Relaxed structures from a DFT study of an O vacancy near the interface of SiO2 on GaN(1-100)

They can include metastable forms and reference structures, such as a clean host or a free molecule. Learned potentials proposed many of the starting structures, and made any amorphous part.

A periodic cell (Ga80H4N80O69Si35, charge +1, net moment 1 μB), relaxed in r2SCAN:
268
Lattice="12.7344 0 0 0 10.3688 0 -0.7418 0.9081 25.2844" pbc="T T T"
N 10.877 4.729 0.417
Ga 10.883 2.757 0.61
N 4.555 4.857 0.622
N 1.427 10.04 0.595
Ga 1.378 2.812 0.697
N 7.697 4.629 0.694
N 1.376 4.762 0.674
Ga 10.906 7.949 0.67
Ga 7.718 8.03 0.702
Ga 1.368 8.056 0.683
N 10.827 9.906 0.665
Ga 4.573 2.896 0.798
Ga 4.538 8.071 0.824
N 4.598 10.025 0.831
Ga 7.711 2.716 0.94
N 7.678 10 0.903
Ga 12.489 0.259 1.524
Ga 12.462 5.431 1.489
N 12.489 2.205 1.581
Ga 9.315 5.378 1.558
Ga 2.953 5.485 1.606
N 9.322 7.326 1.631
N 12.523 7.389 1.601
Ga 9.316 0.23 1.745
Ga 2.969 0.297 1.706
N 2.957 2.245 1.678
N 9.382 2.174 1.726
Ga 6.153 5.436 1.66
N 2.906 7.431 1.688
N 6.143 7.381 1.691
Ga 6.128 0.282 1.844
N 6.09 2.221 1.826
Ga 12.491 2.837 3.431
N 2.954 4.819 3.437
N 9.329 4.787 3.421
N 12.486 4.798 3.355
Ga 12.509 8.019 3.45
N 12.508 9.982 3.383
Ga 9.35 2.835 3.53
Ga 2.947 2.864 3.51
N 6.135 4.812 3.494
Ga 2.927 8.035 3.525
Ga 6.142 8.011 3.536
Ga 9.33 7.983 3.479
N 9.33 9.94 3.534
N 2.944 9.992 3.502
Ga 6.129 2.863 3.609
N 6.129 9.96 3.611
Ga 10.941 0.235 4.396
Ga 1.334 0.261 4.386
N 1.338 2.216 4.382
N 7.753 2.197 4.447
N 10.941 2.191 4.414
Ga 1.335 5.438 4.351
Ga 7.749 5.432 4.4
Ga 10.925 5.429 4.359
Ga 4.531 5.451 4.411
N 1.337 7.39 4.42
N 4.524 7.397 4.431
N 7.744 7.376 4.427
N 10.936 7.379 4.396
Ga 7.748 0.239 4.467
Ga 4.522 0.258 4.468
N 4.518 2.212 4.456
Ga 1.346 2.844 6.228
Ga 10.922 2.838 6.247
N 1.347 4.8 6.196
N 4.542 4.803 6.242
N 7.744 4.793 6.235
N 10.92 4.794 6.204
Ga 10.937 8.017 6.247
N 1.351 9.981 6.219
N 10.934 9.97 6.23
Ga 4.535 2.85 6.28
Ga 7.748 2.84 6.278
Ga 1.353 8.026 6.264
Ga 4.53 8.026 6.28
Ga 7.74 8.018 6.27
N 4.528 9.976 6.278
N 7.741 9.969 6.283
N 2.933 2.203 7.149
Ga 2.935 5.44 7.147
N 6.144 2.203 7.167
N 9.338 2.2 7.185
N 12.502 2.199 7.159
Ga 6.148 5.435 7.16
Ga 9.339 5.428 7.162
Ga 12.501 5.434 7.155
N 2.936 7.392 7.207
N 6.131 7.385 7.175
N 9.348 7.38 7.162
N 12.518 7.385 7.209
Ga 2.931 10.617 7.172
Ga 6.132 10.615 7.173
Ga 9.345 10.613 7.168
Ga 12.511 10.613 7.168
Ga -0.239 2.841 8.988
Ga 2.945 2.843 8.974
Ga 6.15 2.846 8.999
Ga 9.327 2.84 9.028
N -0.235 4.798 8.994
N 2.939 4.8 8.976
N 6.155 4.799 8.996
N 9.338 4.79 9
Ga 6.127 8.023 9.017
Ga 9.355 8.023 8.996
N -0.22 9.97 8.996
N 2.941 9.976 8.997
N 6.129 9.972 8.992
N 9.338 9.977 8.996
Ga -0.196 8.023 9.066
Ga 2.941 8.031 9.068
N 1.355 2.182 9.863
N 4.55 2.19 9.869
N 10.918 2.205 9.944
Ga 4.543 5.446 9.883
Ga 7.753 5.412 9.941
Ga 1.355 5.46 9.914
N 7.749 7.365 9.867
Ga 1.364 10.587 9.944
Ga 4.535 10.599 9.917
Ga 7.722 10.63 9.884
Ga 10.931 10.615 9.917
N 7.726 2.217 9.957
Ga 10.915 5.418 9.954
N 4.534 7.396 9.989
N 10.937 7.372 9.955
N 1.385 7.404 10.085
Ga 1.366 2.875 11.639
Ga 4.54 2.852 11.668
N 1.348 4.837 11.723
N 4.549 4.809 11.685
Ga 7.76 8.041 11.653
N 4.517 9.964 11.737
N 7.709 9.985 11.682
N 10.935 9.959 11.732
Ga 7.7 2.84 11.819
Ga 10.927 2.854 11.782
N 7.773 4.782 11.801
N 10.894 4.801 11.805
Ga 10.944 8.011 11.776
N 1.372 9.937 11.766
Ga 4.562 8.03 11.855
Ga 1.398 8.018 12.021
N 2.938 2.234 12.525
N -0.175 2.152 12.612
N 9.325 2.154 12.649
N 6.238 7.341 12.621
Ga 9.312 10.59 12.602
N 6.077 2.147 12.726
Ga 2.97 5.416 12.66
Ga 6.135 5.385 12.659
N 9.31 7.428 12.658
Ga -0.215 10.551 12.7
Ga 2.946 10.622 12.727
Ga 6.121 10.553 12.675
Ga -0.228 5.374 12.754
Ga 9.33 5.448 12.807
N -0.256 7.327 12.912
N 3.088 7.371 13.12
H 9.353 2.431 13.633
Si 0.027 2.767 14.24
Si 2.883 2.87 14.169
O 5.981 4.418 14.193
O 2.872 4.458 14.167
O 6.085 9.548 14.203
O 9.158 9.782 14.202
H 2.86 10.292 14.203
Si 5.745 2.845 14.33
O -0.203 4.348 14.26
Si 6.366 7.975 14.267
Si 9.211 8.186 14.265
O -0.236 9.621 14.28
Si 12.141 8.079 14.515
O 9.463 5.043 14.586
O 1.495 2.305 14.787
O 4.262 2.361 14.83
Si 3.624 7.482 14.891
O 7.823 7.606 14.904
O 11.636 1.932 15.05
O 5.204 7.092 14.967
O 10.599 7.756 14.955
O 6.669 2.159 15.432
O 3.66 8.927 15.683
O 0.167 7.381 15.755
O 2.859 6.455 15.875
Si 9.356 4.73 16.155
O 7.898 4.155 16.517
Si 11.368 2.321 16.587
O 10.375 3.559 16.612
Si 7.268 2.719 16.815
O 8.244 1.492 17.15
O 0.039 2.757 17.245
O 9.621 5.899 17.244
Si 3.902 9.192 17.274
O 10.793 1.067 17.43
Si 0.11 7.603 17.367
Si 2.798 6.441 17.503
O 0.416 9.186 17.554
O 2.815 10.328 17.683
O 1.253 6.615 17.958
O 3.625 7.754 17.993
O 5.311 9.659 17.962
O 6.3 2.971 18.068
Si 9.37 1.116 18.194
O 3.442 5.137 18.205
O 11.496 7.325 18.201
Si 1.434 10.024 18.467
Si 10.136 6.558 18.613
Si 0.436 2.541 18.789
O 9.077 10.065 18.839
O 0.791 0.994 19.057
O 1.652 3.49 19.113
O 8.963 7.536 19.146
O 9.406 2.276 19.333
O 4.151 2.8 19.372
Si 3.118 4.03 19.351
Si 5.74 2.577 19.516
Si 5.65 9.871 19.555
O 11.955 2.982 19.746
O 1.782 9.053 19.702
O 6.056 1.034 19.844
Si 8.557 8.921 19.82
O 10.446 5.632 19.936
O 6.951 8.999 20.022
Si 10.596 2.469 20.408
O 4.33 9.538 20.464
O 6.378 3.449 20.735
Si 2.949 8.745 20.747
O 3.153 4.634 20.844
O 3.268 7.192 20.829
O 10.902 0.973 20.972
O 8.159 5.366 21.148
O 5.474 5.86 21.229
O 9.412 9.117 21.239
Si 9.758 5.126 21.324
O 10.094 3.542 21.492
Si 6.685 4.817 21.537
Si 3.873 5.886 21.519
Si 10.606 10.03 21.821
O 2.161 9.122 22.132
O 10.345 5.819 22.702
Si 0.811 9.328 22.922
O 3.451 5.854 23.093
O 0.329 10.858 23.078
O 6.702 4.702 23.161
O 10.548 10.459 23.349
O 8.206 11.061 23.825
O 2.591 0.88 23.857
O 8.259 6.639 23.945
O 5.405 11.086 23.887
Si 9.863 6.496 24.11
O 5.614 6.839 24.12
O 0.584 8.412 24.184
Si 9.721 1.069 24.331
Si 1.065 1.315 24.283
Si 6.888 5.878 24.25
O 10.079 2.627 24.373
O 0.731 2.865 24.359
Si 4.023 6.653 24.367
O 10.442 7.959 24.367
Si 6.841 1.183 24.546
Si 4.007 1.308 24.509
O 4.021 2.904 24.534
O 3.462 8.137 24.524
H 7.025 8.75 24.476
O 6.929 2.757 24.657
H 0.667 6.001 24.991

A periodic cell (Ga80H4N80O69Si35, charge +2), relaxed in r2SCAN:
268
Lattice="12.7344 0 0 0 10.3688 0 -0.7418 0.9081 25.2844" pbc="T T T"
N 10.903 4.727 0.413
Ga 10.889 2.764 0.628
N 4.573 4.83 0.579
Ga 1.374 2.797 0.715
Ga 4.559 2.847 0.745
N 7.726 4.601 0.675
N 1.391 4.742 0.671
Ga 10.93 7.924 0.698
Ga 1.401 8.023 0.727
Ga 7.734 7.995 0.714
N 10.825 9.887 0.689
N 1.376 10.032 0.65
Ga 7.708 2.691 0.918
Ga 4.573 8.018 0.913
N 4.591 9.971 0.887
N 7.68 9.973 0.899
Ga 12.483 5.411 1.502
Ga 12.467 0.252 1.591
N 12.485 2.195 1.59
Ga 2.975 5.449 1.608
Ga 9.331 5.359 1.561
N 9.34 7.307 1.634
N 12.549 7.369 1.613
Ga 2.958 0.286 1.742
N 2.955 2.227 1.674
N 9.374 2.152 1.707
Ga 6.172 5.391 1.653
N 6.185 7.336 1.72
N 2.936 7.393 1.728
Ga 9.304 0.212 1.77
N 6.074 2.201 1.791
Ga 6.137 0.264 1.863
N 2.968 4.793 3.435
N 9.341 4.764 3.414
N 12.498 4.781 3.359
N 12.505 9.96 3.414
Ga 2.954 2.844 3.517
Ga 9.348 2.816 3.526
Ga 12.495 2.824 3.45
N 6.146 4.781 3.483
Ga 9.341 7.96 3.493
Ga 12.523 7.997 3.473
N 9.332 9.918 3.543
N 2.943 9.967 3.519
Ga 6.125 2.837 3.594
Ga 2.944 8.008 3.559
Ga 6.165 7.981 3.563
N 6.138 9.934 3.617
Ga 1.338 0.242 4.411
Ga 10.938 0.217 4.42
N 1.344 2.195 4.381
N 4.524 2.185 4.448
N 7.751 2.175 4.431
N 10.938 2.172 4.408
Ga 1.35 5.417 4.359
Ga 4.546 5.426 4.413
Ga 7.759 5.406 4.401
Ga 10.934 5.409 4.365
N 7.764 7.349 4.438
N 1.349 7.367 4.432
N 4.545 7.371 4.444
N 10.947 7.357 4.399
Ga 4.529 0.234 4.48
Ga 7.751 0.218 4.482
Ga 1.353 2.825 6.234
Ga 10.925 2.819 6.249
N 1.358 4.778 6.194
N 4.554 4.779 6.237
N 7.754 4.77 6.229
N 10.928 4.773 6.201
N 10.937 9.949 6.239
N 1.357 9.959 6.23
Ga 4.545 2.828 6.279
Ga 7.752 2.818 6.273
Ga 1.363 8.005 6.279
Ga 4.544 8.004 6.295
Ga 7.753 7.996 6.284
Ga 10.946 7.996 6.258
N 7.748 9.947 6.288
N 4.537 9.953 6.282
N 2.942 2.181 7.141
Ga 2.947 5.419 7.147
N 6.152 2.181 7.159
N 9.341 2.179 7.178
N 12.507 2.179 7.152
Ga 6.159 5.413 7.16
Ga 9.347 5.407 7.163
Ga 12.51 5.414 7.155
N -0.209 7.364 7.21
N 2.947 7.37 7.209
N 6.144 7.362 7.179
N 9.358 7.358 7.166
Ga 2.94 10.597 7.179
Ga 6.14 10.595 7.181
Ga 9.35 10.594 7.178
Ga 12.516 10.594 7.177
Ga -0.233 2.823 8.985
Ga 2.954 2.824 8.97
Ga 6.16 2.828 8.995
Ga 9.333 2.823 9.025
N -0.227 4.778 8.987
N 2.949 4.78 8.97
N 6.165 4.779 8.99
N 9.346 4.771 8.995
Ga 6.139 8.004 9.023
Ga 9.364 8.005 9.002
N -0.214 9.951 8.997
N 2.95 9.956 8.997
N 6.139 9.952 8.994
N 9.345 9.959 8.999
Ga -0.187 8.005 9.069
Ga 2.951 8.012 9.071
N 1.362 2.163 9.851
N 4.558 2.171 9.858
N 10.924 2.188 9.937
Ga 1.363 5.442 9.906
Ga 4.553 5.429 9.876
Ga 7.762 5.396 9.938
Ga 10.925 5.401 9.948
N 7.759 7.347 9.87
Ga 1.371 10.569 9.941
Ga 4.543 10.581 9.918
Ga 7.731 10.613 9.888
Ga 10.938 10.599 9.919
N 7.734 2.2 9.95
N 4.545 7.378 9.986
N 10.946 7.354 9.953
N 1.394 7.386 10.078
Ga 1.374 2.86 11.627
Ga 4.547 2.838 11.654
N 1.353 4.82 11.711
N 4.561 4.793 11.674
Ga 7.77 8.028 11.656
N 4.526 9.947 11.736
N 10.944 9.946 11.731
N 7.718 9.972 11.685
Ga 7.709 2.826 11.813
Ga 10.934 2.839 11.775
N 7.781 4.769 11.795
N 10.905 4.785 11.794
Ga 10.954 8 11.772
N 1.381 9.92 11.759
Ga 4.573 8.014 11.852
Ga 1.407 8.002 12.012
N 2.946 2.223 12.511
N -0.165 2.138 12.601
N 9.332 2.141 12.644
Ga 2.978 5.393 12.641
N 6.247 7.33 12.625
Ga 9.322 10.576 12.605
N 6.082 2.136 12.709
Ga -0.219 5.362 12.743
Ga 6.143 5.375 12.652
N 9.322 7.418 12.655
Ga -0.204 10.537 12.694
Ga 6.128 10.541 12.672
Ga 2.953 10.611 12.717
Ga 9.342 5.44 12.786
N -0.246 7.314 12.9
N 3.095 7.343 13.103
H 9.36 2.423 13.627
Si 0.044 2.76 14.223
Si 2.891 2.856 14.155
O -0.19 4.339 14.25
O 2.879 4.443 14.152
O 5.977 4.41 14.184
O 6.099 9.545 14.205
O 9.18 9.768 14.206
H 2.853 10.308 14.194
Si 5.744 2.836 14.306
Si 6.379 7.972 14.269
Si 9.23 8.171 14.266
O -0.224 9.61 14.274
Si 12.16 8.066 14.501
O 9.493 5.05 14.564
O 1.505 2.294 14.781
O 4.269 2.345 14.819
Si 3.62 7.452 14.863
O 7.837 7.598 14.905
O 11.655 1.93 15.042
O 5.209 7.106 14.975
O 10.621 7.741 14.957
O 6.679 2.149 15.4
O 3.586 8.915 15.618
O 0.215 7.366 15.725
O 2.898 6.414 15.871
Si 9.372 4.735 16.125
O 7.917 4.152 16.47
Si 11.385 2.336 16.568
O 10.395 3.575 16.599
Si 7.256 2.735 16.775
O 8.196 1.487 17.155
O 9.607 5.903 17.229
Si 3.883 9.212 17.186
O 0.036 2.769 17.265
Si 0.162 7.584 17.333
O 10.785 1.082 17.398
Si 2.851 6.439 17.495
O 0.429 9.167 17.549
O 2.802 10.325 17.668
O 5.321 9.735 17.766
O 1.306 6.616 17.95
O 3.666 7.78 17.948
O 6.277 3.043 18.011
Si 9.371 1.182 18.158
O 3.484 5.146 18.233
O 11.546 7.284 18.15
Si 1.435 10.007 18.469
Si 10.179 6.561 18.567
Si 0.458 2.524 18.794
O 9.119 10.17 18.91
O 0.769 0.97 19.055
O 1.7 3.443 19.099
O 9.056 7.595 19.109
O 9.424 2.413 19.229
Si 5.676 9.922 19.35
O 4.206 2.828 19.44
Si 3.142 4.033 19.368
Si 5.799 2.611 19.475
O 6.149 1.052 19.713
Si 8.516 8.944 19.717
O 1.789 9.059 19.728
O 12.001 2.963 19.798
O 6.92 8.969 19.807
O 10.472 5.661 19.911
O 4.382 9.583 20.257
Si 10.56 2.593 20.351
Si 3.066 8.742 20.63
O 6.502 3.435 20.699
O 3.381 7.188 20.708
O 3.113 4.646 20.861
O 10.679 1.071 20.984
O 8.17 5.469 21.105
Si 9.762 5.209 21.302
O 5.482 5.791 21.252
O 9.194 9.161 21.267
O 10.057 3.616 21.47
Si 6.743 4.811 21.517
Si 3.879 5.893 21.493
Si 10.073 10.314 21.861
O 2.555 9.168 22.104
O 10.362 5.873 22.684
O 6.846 4.672 23.14
O 3.425 5.947 23.059
O 0.412 10.712 23.088
Si 1.609 9.563 23.271
O 10.529 10.467 23.349
O 8.208 11.078 23.81
O 5.374 10.991 23.902
O 8.298 6.678 23.968
O 2.512 10.93 23.974
Si 9.903 6.517 24.115
O 5.655 6.776 24.062
Si 6.95 5.858 24.233
Si 0.896 1.274 24.34
Si 4.068 6.668 24.345
O 0.996 8.478 24.254
Si 9.714 1.074 24.399
O 10.082 2.621 24.386
O 0.706 2.833 24.352
O 10.51 7.97 24.38
O 3.8 2.736 24.505
O 3.622 8.192 24.542
H 7.015 8.737 24.482
Si 6.809 1.14 24.55
Si 3.981 1.16 24.561
O 6.798 2.715 24.64
H 0.688 5.979 24.988

A periodic cell (Ga80H4N80O69Si35, charge +1, net moment 1 μB), relaxed in r2SCAN:
268
Lattice="12.7344 0 0 0 10.3688 0 -0.7418 0.9081 25.2844" pbc="T T T"
N 10.892 4.729 0.427
Ga 10.863 2.764 0.624
N 4.564 4.825 0.584
Ga 1.352 2.798 0.717
N 7.72 4.607 0.689
N 1.378 4.745 0.675
Ga 10.922 7.944 0.671
Ga 1.384 8.026 0.721
Ga 7.714 8.005 0.727
N 10.82 9.898 0.666
N 1.358 10.033 0.659
Ga 4.54 2.846 0.755
Ga 7.685 2.695 0.932
Ga 4.559 8.017 0.912
N 4.56 9.972 0.907
N 7.633 9.976 0.949
Ga 12.464 5.42 1.497
Ga 12.438 0.252 1.577
N 12.464 2.198 1.596
Ga 9.329 5.37 1.558
Ga 2.963 5.452 1.605
N 9.334 7.32 1.633
N 12.536 7.376 1.617
Ga 9.295 0.208 1.748
Ga 2.928 0.288 1.747
N 2.932 2.231 1.686
N 9.35 2.153 1.716
Ga 6.162 5.394 1.655
N 6.165 7.336 1.736
N 2.921 7.395 1.731
N 6.047 2.21 1.816
Ga 6.101 0.273 1.888
Ga 12.48 2.83 3.446
N 2.958 4.8 3.439
N 9.332 4.773 3.42
N 12.489 4.788 3.363
N 12.492 9.968 3.415
Ga 9.333 2.821 3.524
Ga 2.939 2.85 3.521
N 6.135 4.79 3.494
Ga 9.334 7.97 3.486
Ga 12.511 8.005 3.467
N 9.323 9.928 3.54
N 2.927 9.973 3.53
Ga 6.109 2.847 3.608
Ga 2.931 8.014 3.558
Ga 6.15 7.989 3.568
N 6.116 9.94 3.642
Ga 1.32 0.25 4.411
Ga 10.925 0.225 4.415
N 1.328 2.203 4.389
N 7.738 2.183 4.44
N 10.924 2.181 4.413
Ga 1.338 5.425 4.357
Ga 4.534 5.435 4.415
Ga 7.752 5.416 4.401
Ga 10.924 5.417 4.363
N 1.337 7.375 4.437
N 7.755 7.36 4.441
N 10.936 7.366 4.403
Ga 4.509 0.242 4.491
Ga 7.742 0.225 4.479
N 4.506 2.193 4.462
N 4.53 7.379 4.454
Ga 1.345 2.834 6.235
Ga 10.917 2.829 6.248
N 1.352 4.788 6.198
N 4.547 4.79 6.244
N 7.747 4.78 6.234
N 10.922 4.783 6.205
N 1.348 9.97 6.236
N 10.929 9.959 6.241
Ga 4.535 2.838 6.285
Ga 7.745 2.828 6.275
Ga 1.355 8.015 6.279
Ga 4.535 8.014 6.299
Ga 7.748 8.007 6.283
Ga 10.938 8.006 6.255
N 4.526 9.962 6.295
N 7.742 9.958 6.291
N 2.933 2.192 7.149
Ga 2.94 5.429 7.149
N 6.145 2.192 7.166
N 9.334 2.19 7.183
N 12.498 2.189 7.156
Ga 6.154 5.424 7.162
Ga 9.341 5.418 7.163
Ga 12.504 5.424 7.155
N 2.938 7.38 7.215
N 6.138 7.374 7.183
N 9.352 7.369 7.17
N 12.518 7.375 7.213
Ga 2.93 10.608 7.185
Ga 6.135 10.605 7.182
Ga 9.344 10.604 7.179
Ga 12.507 10.604 7.177
Ga -0.236 2.834 8.986
Ga 2.953 2.835 8.974
Ga 6.158 2.84 9
Ga 9.33 2.834 9.028
N -0.227 4.789 8.988
N 2.948 4.792 8.974
N 6.164 4.791 8.995
N 9.344 4.783 8.998
Ga 6.137 8.016 9.024
Ga 9.362 8.016 9.003
N -0.217 9.963 9
N 2.947 9.967 9.004
N 6.137 9.964 8.997
N 9.342 9.97 9.002
Ga -0.19 8.016 9.069
Ga 2.947 8.024 9.074
N 1.36 2.174 9.852
N 4.558 2.183 9.864
N 10.921 2.198 9.938
Ga 4.552 5.441 9.879
Ga 7.761 5.407 9.943
Ga 10.925 5.413 9.948
Ga 1.362 5.454 9.908
N 7.758 7.359 9.872
Ga 1.369 10.58 9.944
Ga 4.543 10.593 9.922
Ga 7.73 10.626 9.891
Ga 10.936 10.609 9.922
N 7.732 2.212 9.957
N 4.543 7.39 9.988
N 10.945 7.366 9.956
N 1.391 7.397 10.081
Ga 1.378 2.873 11.626
Ga 4.555 2.849 11.662
N 1.358 4.832 11.712
N 4.564 4.805 11.677
Ga 7.774 8.041 11.658
N 4.53 9.96 11.739
N 7.721 9.985 11.687
N 10.946 9.956 11.733
Ga 7.712 2.838 11.822
Ga 10.938 2.85 11.775
N 7.786 4.78 11.801
N 10.91 4.796 11.79
Ga 10.958 8.009 11.778
N 1.383 9.93 11.76
Ga 4.576 8.027 11.854
Ga 1.409 8.012 12.017
N 2.951 2.232 12.507
N -0.16 2.147 12.589
N 9.337 2.152 12.648
Ga 2.981 5.407 12.647
N 6.252 7.343 12.623
Ga 9.325 10.587 12.608
N 6.088 2.148 12.724
Ga -0.216 5.369 12.747
Ga 6.146 5.388 12.655
N 9.326 7.429 12.655
Ga -0.202 10.548 12.697
Ga 2.955 10.622 12.718
Ga 6.132 10.554 12.679
Ga 9.352 5.451 12.789
N -0.242 7.322 12.905
N 3.1 7.359 13.102
H 9.371 2.431 13.631
Si 0.045 2.758 14.217
Si 2.893 2.862 14.153
O -0.179 4.338 14.246
O 2.878 4.45 14.153
O 5.971 4.425 14.185
O 6.108 9.552 14.206
O 9.175 9.777 14.205
H 2.859 10.313 14.194
Si 5.747 2.851 14.326
Si 6.385 7.979 14.27
Si 9.234 8.181 14.268
O -0.21 9.615 14.271
Si 12.168 8.075 14.512
O 9.563 5.061 14.553
O 1.509 2.288 14.764
O 4.268 2.352 14.817
Si 3.63 7.473 14.867
O 7.843 7.6 14.9
O 11.658 1.909 15.012
O 5.216 7.108 14.967
O 10.626 7.759 14.954
O 6.667 2.181 15.436
O 3.62 8.933 15.62
O 0.216 7.378 15.737
O 2.897 6.435 15.861
Si 9.44 4.732 16.118
O 7.959 4.191 16.423
Si 11.417 2.298 16.555
O 10.432 3.543 16.572
Si 7.322 2.772 16.781
O 8.299 1.545 17.091
O 0.095 2.728 17.197
O 9.717 5.881 17.217
Si 3.923 9.223 17.195
O 10.837 1.047 17.39
Si 0.181 7.606 17.35
Si 2.867 6.454 17.489
O 0.49 9.185 17.537
O 2.852 10.344 17.67
O 5.366 9.714 17.776
O 1.323 6.62 17.948
O 3.684 7.788 17.94
Si 9.413 1.158 18.148
O 6.396 3.081 18.055
O 3.535 5.169 18.205
O 11.567 7.335 18.169
Si 1.482 10.026 18.473
Si 10.208 6.577 18.577
Si 0.507 2.543 18.743
O 9.061 10.121 18.784
O 0.837 0.999 19.047
O 1.762 3.462 19.012
O 9.017 7.559 19.032
O 9.486 2.37 19.232
Si 3.196 4.042 19.328
O 4.263 2.842 19.392
Si 5.731 9.898 19.366
Si 5.854 2.603 19.485
O 6.179 1.042 19.693
O 12.047 3.041 19.695
Si 8.571 8.921 19.72
O 1.837 9.062 19.718
O 6.955 8.947 19.833
O 10.513 5.697 19.927
Si 10.671 2.519 20.332
O 4.416 9.588 20.269
Si 3.1 8.751 20.643
O 6.507 3.401 20.747
O 3.433 7.199 20.728
O 3.155 4.651 20.824
O 10.939 1.011 20.877
O 8.22 5.398 21.105
O 9.347 9.128 21.156
Si 9.821 5.164 21.297
O 5.526 5.77 21.276
O 10.175 3.587 21.434
Si 6.788 4.781 21.538
Si 3.92 5.884 21.489
Si 9.786 10.598 21.733
O 2.549 9.174 22.107
O 10.367 5.826 22.71
O 3.441 5.923 23.053
O 0.384 10.708 23.099
O 6.895 4.666 23.165
O 10.454 10.549 23.235
Si 1.574 9.565 23.256
O 5.332 10.975 23.933
O 8.145 11.063 23.929
O 8.304 6.703 23.994
O 2.487 10.927 23.982
Si 9.912 6.519 24.11
O 5.657 6.758 24.067
Si 6.965 5.862 24.243
Si 9.695 1.075 24.338
Si 0.868 1.268 24.34
Si 4.07 6.653 24.342
O 1.002 8.472 24.258
O 10.016 2.643 24.398
O 0.684 2.829 24.362
O 10.545 7.953 24.396
O 3.754 2.734 24.522
O 3.625 8.175 24.549
H 6.961 8.732 24.502
Si 6.755 1.142 24.597
Si 3.944 1.158 24.576
O 6.682 2.718 24.673
H 0.672 5.981 24.991
